Relaxed surfaces of TiSi2 (Fddd)

Miller indices refer to the conventional cell with roughly a = 8.2 Å, b = 4.8 Å, c = 8.5 Å. A slab's termination, or an adsorbate's site, needn't be the most stable one. Unless it was free, the lattice is the bulk crystal's, which may come from another functional.

A (111) slab (16 Si and 8 Ti atoms), relaxed in r2SCAN:
24
Lattice="4.7575 0 0 -1.1994 4.736 0 0 0 29.2921" pbc="T T F"
Si 3.624 2.404 7.66
Si 2.34 0.489 8.309
Ti 1.186 2.756 8.619
Ti -1.192 4.712 9.392
Si 3.56 2.197 10.004
Si 1.162 4.109 10.765
Si 1.231 1.584 11.041
Si 3.613 3.567 12.024
Ti 3.555 1.013 12.323
Ti 1.212 2.931 13.235
Si 1.184 0.409 13.595
Si 3.56 2.33 14.501
Si 2.417 4.554 14.791
Si 1.234 1.739 15.697
Ti 0.007 3.953 16.057
Ti 3.621 1.135 16.969
Si 2.364 3.317 17.268
Si 1.188 0.564 18.251
Si 0.057 2.775 18.527
Si 2.417 4.687 19.288
Ti 2.412 2.172 19.9
Ti 0.034 4.128 20.673
Si 0.079 1.659 20.984
Si 2.353 4.48 21.632

A (001) slab (16 Si and 8 Ti atoms), relaxed in r2SCAN:
24
Lattice="4.7575 0 0 -2.3587 4.1316 0 0 0 29.616" pbc="T T F"
Ti 2.379 0 7.361
Si -0.103 1.341 7.369
Si 2.502 2.79 7.369
Si 3.597 0.667 9.499
Ti 1.199 2.066 9.451
Si -1.198 3.465 9.499
Si 1.231 0.683 11.625
Ti -1.179 2.066 11.623
Si 1.168 3.448 11.625
Ti 0 0 13.743
Si 2.357 1.393 13.746
Si 0.042 2.739 13.746
Ti 2.379 0 15.873
Si -0.022 1.393 15.87
Si 2.421 2.739 15.87
Si 3.61 0.683 17.992
Ti 1.199 2.066 17.993
Si -1.211 3.448 17.992
Si 1.218 0.667 20.117
Si 1.18 3.465 20.117
Ti -1.179 2.066 20.165
Si 2.275 1.341 22.247
Si 0.123 2.79 22.247
Ti 0 0 22.255

A (311) slab (20 Si and 10 Ti atoms), relaxed in r2SCAN:
30
Lattice="4.8855 0 0 -1.3817 7.4836 0 0 0 24.494" pbc="T T F"
Si 1.131 0.991 7.435
Ti 2.367 3.517 7.438
Si 3.491 6.068 7.398
Si 3.575 1.297 7.928
Si -0.09 3.98 7.996
Ti 1.072 6.326 7.994
Si 1.177 2.436 9.59
Ti 4.875 0.01 9.697
Si 2.373 5.021 9.716
Ti 3.615 2.854 10.204
Si -0.087 5.335 10.187
Si 2.435 0.38 10.267
Ti 1.175 4.003 11.949
Si -0.003 1.526 11.983
Si 2.327 6.49 11.958
Si 2.446 1.867 12.511
Si 3.619 4.386 12.536
Ti -0.114 6.873 12.545
Si 0.007 3.013 14.227
Ti 3.713 0.539 14.29
Si 1.148 5.541 14.307
Ti 2.453 3.383 14.797
Si 3.574 5.856 14.778
Si 1.266 0.957 14.904
Ti -0.011 4.551 16.5
Si 1.151 6.896 16.498
Si 3.753 2.096 16.566
Si 1.312 2.402 17.058
Si 2.455 4.809 17.096
Ti -1.306 7.359 17.056

A (101) slab (20 Si and 10 Ti atoms), relaxed in r2SCAN:
30
Lattice="4.7774 0 0 0 5.9237 0 0 0 28.4646" pbc="T T F"
Si 3.655 0.68 7.443
Si 4.706 3.642 7.443
Ti 2.374 2.841 8.315
Ti 1.209 5.803 8.315
Si 0.002 1.921 9.242
Si 3.581 4.883 9.242
Si 2.389 0.95 10.292
Si 1.194 3.911 10.292
Ti 4.776 0.001 11.27
Ti 3.585 2.963 11.27
Si 1.2 2.012 12.249
Si 2.384 4.974 12.249
Si 3.582 1.027 13.268
Si 0.001 3.989 13.268
Ti 1.191 0.104 14.232
Ti 2.392 3.066 14.232
Si 0.001 2.143 15.196
Si 3.582 5.105 15.196
Si 2.384 1.158 16.215
Si 1.2 4.12 16.215
Ti 4.776 0.207 17.195
Ti 3.585 3.169 17.195
Si 1.194 2.221 18.172
Si 2.389 5.183 18.172
Si 3.581 1.249 19.223
Si 0.002 4.211 19.223
Ti 1.209 0.33 20.149
Ti 2.374 3.291 20.149
Si 4.706 2.491 21.022
Si 3.655 5.452 21.022

A (311) slab (16 Si and 8 Ti atoms), relaxed in RPBE:
24
Lattice="4.9362 0 0 -1.381 7.5721 0 0 0 22.2888" pbc="T T F"
Si 1.147 1.007 7.416
Ti 2.401 3.543 7.444
Si 3.534 6.102 7.386
Si 3.619 1.301 7.914
Si -0.082 4.003 8.006
Ti 1.089 6.396 8
Si 1.188 2.464 9.623
Ti 4.926 0.001 9.702
Si 2.412 5.071 9.733
Ti 3.652 2.877 10.218
Si -0.076 5.389 10.228
Si 2.464 0.385 10.282
Si 2.375 6.57 12.007
Si -0.022 1.566 12.061
Ti 1.186 4.078 12.071
Si 2.426 1.884 12.555
Ti -0.088 6.954 12.586
Si 3.65 4.491 12.666
Ti 3.749 0.559 14.289
Si -0.016 2.952 14.283
Si 1.219 5.654 14.374
Ti 2.437 3.412 14.845
Si 1.304 0.853 14.903
Si 3.692 5.948 14.873

A (311) slab with H added as an adsorbate (1 H, 32 Si and 16 Ti atoms), relaxed in RPBE with the first 24 atoms held:
49
Lattice="3.5552 7.5721 0 -6.3172 7.5721 0 0 0 22.2888" pbc="T T F"
Si -1.402 6.102 6.136
Si -2.783 13.674 6.136
Ti -2.535 3.543 6.194
Si -5.171 8.579 6.166
Si -0.234 8.579 6.166
Ti -3.916 11.115 6.194
Ti -3.847 6.396 6.75
Ti 1.089 6.396 6.75
Si -2.698 8.873 6.664
Si 2.238 8.873 6.664
Si -0.082 4.003 6.756
Si -1.463 11.575 6.756
Si -5.129 10.036 8.373
Si -0.193 10.036 8.373
Si -2.524 5.071 8.483
Ti -1.391 7.573 8.452
Ti 3.545 7.573 8.452
Si -3.905 12.643 8.483
Ti -1.284 2.877 8.968
Si -0.076 5.389 8.978
Si -3.854 7.957 9.032
Si 1.083 7.957 9.032
Ti -2.665 10.449 8.968
Si -1.457 12.961 8.978
Si -0.022 1.57 10.81
Ti 1.208 4.108 10.792
Si -2.571 6.566 10.756
Si 2.384 6.591 10.781
Si -1.401 9.13 10.809
Ti -0.186 11.64 10.832
Ti -0.102 6.935 11.294
Si 1.055 9.43 11.3
Si -3.891 9.484 11.326
Si -1.279 4.479 11.377
Ti -5.01 6.97 11.383
Si -2.647 12.091 11.451
Si 0.058 3.04 12.963
Ti -2.585 8.109 13.026
Si -1.384 10.507 13.03
Si -3.702 5.614 13.157
Si 1.211 5.706 13.151
Ti 2.352 8.239 13.16
Ti -2.442 3.301 13.599
Si -1.241 5.934 13.62
Si -0.142 8.307 13.633
Ti -3.855 11.033 13.612
Si -2.642 13.543 13.64
Si -4.994 8.513 13.68
H -1.393 2.013 14.515

A (311) slab with H added as an adsorbate (1 H, 32 Si and 16 Ti atoms), relaxed in RPBE with the first 24 atoms held:
49
Lattice="3.5552 7.5721 0 -6.3172 7.5721 0 0 0 22.2888" pbc="T T F"
Si -1.402 6.102 6.136
Si -2.783 13.674 6.136
Ti -2.535 3.543 6.194
Si -5.171 8.579 6.166
Si -0.234 8.579 6.166
Ti -3.916 11.115 6.194
Ti -3.847 6.396 6.75
Ti 1.089 6.396 6.75
Si -2.698 8.873 6.664
Si 2.238 8.873 6.664
Si -0.082 4.003 6.756
Si -1.463 11.575 6.756
Si -5.129 10.036 8.373
Si -0.193 10.036 8.373
Si -2.524 5.071 8.483
Ti -1.391 7.573 8.452
Ti 3.545 7.573 8.452
Si -3.905 12.643 8.483
Ti -1.284 2.877 8.968
Si -0.076 5.389 8.978
Si -3.854 7.957 9.032
Si 1.083 7.957 9.032
Ti -2.665 10.449 8.968
Si -1.457 12.961 8.978
Si -0.019 1.578 10.81
Ti 1.183 4.089 10.805
Si -2.576 6.581 10.764
Si 2.377 6.576 10.761
Si -1.387 9.128 10.794
Ti -0.179 11.64 10.825
Ti -0.094 6.955 11.33
Si 1.065 9.447 11.33
Si -3.859 9.477 11.277
Si -1.289 4.507 11.402
Ti -5.032 6.988 11.441
Si -2.661 12.043 11.353
Si -0.015 3.041 13.04
Ti -2.563 8.136 13.048
Si -1.374 10.512 13.032
Si -3.672 5.645 13.144
Si 1.172 5.66 13.14
Ti 2.419 8.112 13.068
Si -2.678 13.337 13.492
Ti -2.491 3.415 13.611
Si -4.997 8.62 13.636
Ti -3.859 11.002 13.551
Si -1.242 5.969 13.668
Si -0.046 8.409 13.659
H 0.136 0.548 14.641

A (311) slab with H added as an adsorbate (1 H, 32 Si and 16 Ti atoms), relaxed in RPBE with the first 24 atoms held:
49
Lattice="3.5552 7.5721 0 -6.3172 7.5721 0 0 0 22.2888" pbc="T T F"
Si -1.402 6.102 6.136
Si -2.783 13.674 6.136
Ti -2.535 3.543 6.194
Si -5.171 8.579 6.166
Si -0.234 8.579 6.166
Ti -3.916 11.115 6.194
Ti -3.847 6.396 6.75
Ti 1.089 6.396 6.75
Si -2.698 8.873 6.664
Si 2.238 8.873 6.664
Si -0.082 4.003 6.756
Si -1.463 11.575 6.756
Si -5.129 10.036 8.373
Si -0.193 10.036 8.373
Si -2.524 5.071 8.483
Ti -1.391 7.573 8.452
Ti 3.545 7.573 8.452
Si -3.905 12.643 8.483
Ti -1.284 2.877 8.968
Si -0.076 5.389 8.978
Si -3.854 7.957 9.032
Si 1.083 7.957 9.032
Ti -2.665 10.449 8.968
Si -1.457 12.961 8.978
Si -0.015 1.577 10.812
Ti 1.194 4.1 10.84
Si -2.572 6.572 10.754
Si 2.382 6.572 10.754
Si -1.401 9.128 10.806
Ti -0.188 11.635 10.786
Ti -0.085 6.96 11.346
Si -3.885 9.454 11.301
Si 1.051 9.47 11.3
Si -1.294 4.497 11.392
Si -2.647 12.022 11.374
Ti -5.034 6.962 11.45
Ti 2.346 8.165 13.008
Si -0.035 3.032 13.076
Si -3.685 5.571 13.065
Ti -2.567 8.11 13.053
Si -1.403 10.565 13.073
Si 1.216 5.684 13.188
Ti -2.504 3.396 13.599
Si -1.231 5.944 13.636
Si -0.09 8.429 13.645
Si -4.994 8.609 13.581
Ti -3.884 10.978 13.563
Si -2.684 13.465 13.68
H -2.442 13.674 15.167
